Relaxed surfaces of PbSn2GeTe4 (Cm)

Miller indices refer to the conventional cell with roughly a = 7.8 Å, b = 4.4 Å, c = 14.8 Å, beta = 100.9°. A slab's termination, or an adsorbate's site, needn't be the most stable one. Unless it was free, the lattice is the bulk crystal's, which may come from another functional.

A (11-3) slab (4 Ge, 4 Pb, 8 Sn and 16 Te atoms), relaxed in r2SCAN+rVV10 with the first 16 atoms held:
32
Lattice="4.4966 0 0 0.0502 17.7152 0 0 0 24.1732" pbc="T T F"
Sn 2.155 6.707 10.36
Ge 2.043 10.963 10.395
Pb 2.211 2.172 10.481
Te 0.091 4.496 10.489
Te 0.072 8.949 10.451
Sn 2.19 15.301 10.551
Te 0.14 17.566 10.649
Te 0.104 13.095 10.662
Sn 4.482 8.916 13.511
Ge 4.369 13.173 13.545
Pb 0.041 4.382 13.632
Te 2.417 6.705 13.639
Te 2.399 11.158 13.601
Sn 4.516 17.511 13.702
Te 2.416 2.06 13.799
Te 2.431 15.304 13.813
Te 2.374 2.272 7.352
Te 2.367 6.785 7.376
Sn 4.363 4.491 7.499
Te 2.377 15.347 7.497
Te 2.334 10.912 7.573
Pb 4.466 17.636 7.579
Ge 4.221 8.849 7.674
Sn 4.345 13.117 7.67
Te 0.143 13.322 16.494
Ge 2.02 15.339 16.549
Te 0.172 8.912 16.591
Sn 2.147 11.121 16.57
Pb 2.236 6.593 16.693
Te 0.205 17.476 16.743
Sn 2.146 1.991 16.756
Te 0.184 4.29 16.775

A (101) slab (4 Ge, 4 Pb, 8 Sn and 16 Te atoms), relaxed in r2SCAN+rVV10 with the first 16 atoms held:
32
Lattice="4.4178 0 0 0 17.9798 0 0 0 24.2435" pbc="T T F"
Sn 2.209 11.457 10.397
Ge 2.209 15.728 10.369
Te 0 13.866 10.52
Sn 2.209 2.199 10.581
Pb 2.209 6.866 10.551
Te 0 9.352 10.566
Te 0 0.083 10.71
Te 0 4.632 10.715
Ge 0 0.063 13.529
Sn 0 13.772 13.556
Sn 0 4.514 13.74
Pb 0 9.18 13.711
Te 2.209 11.667 13.726
Te 2.209 16.18 13.68
Te 2.209 2.398 13.87
Te 2.209 6.947 13.874
Te 2.209 7.13 7.382
Te 2.209 11.728 7.423
Te 2.209 2.374 7.534
Sn 0 9.128 7.566
Te 2.209 15.859 7.592
Pb 0 4.498 7.651
Ge 0 13.519 7.729
Sn 0 17.902 7.723
Te 0 0.385 16.557
Ge 2.209 2.15 16.584
Te 0 13.914 16.63
Sn 2.209 15.924 16.639
Te 0 4.608 16.804
Sn 2.209 6.606 16.831
Te 0 9.219 16.835
Pb 2.209 11.314 16.794
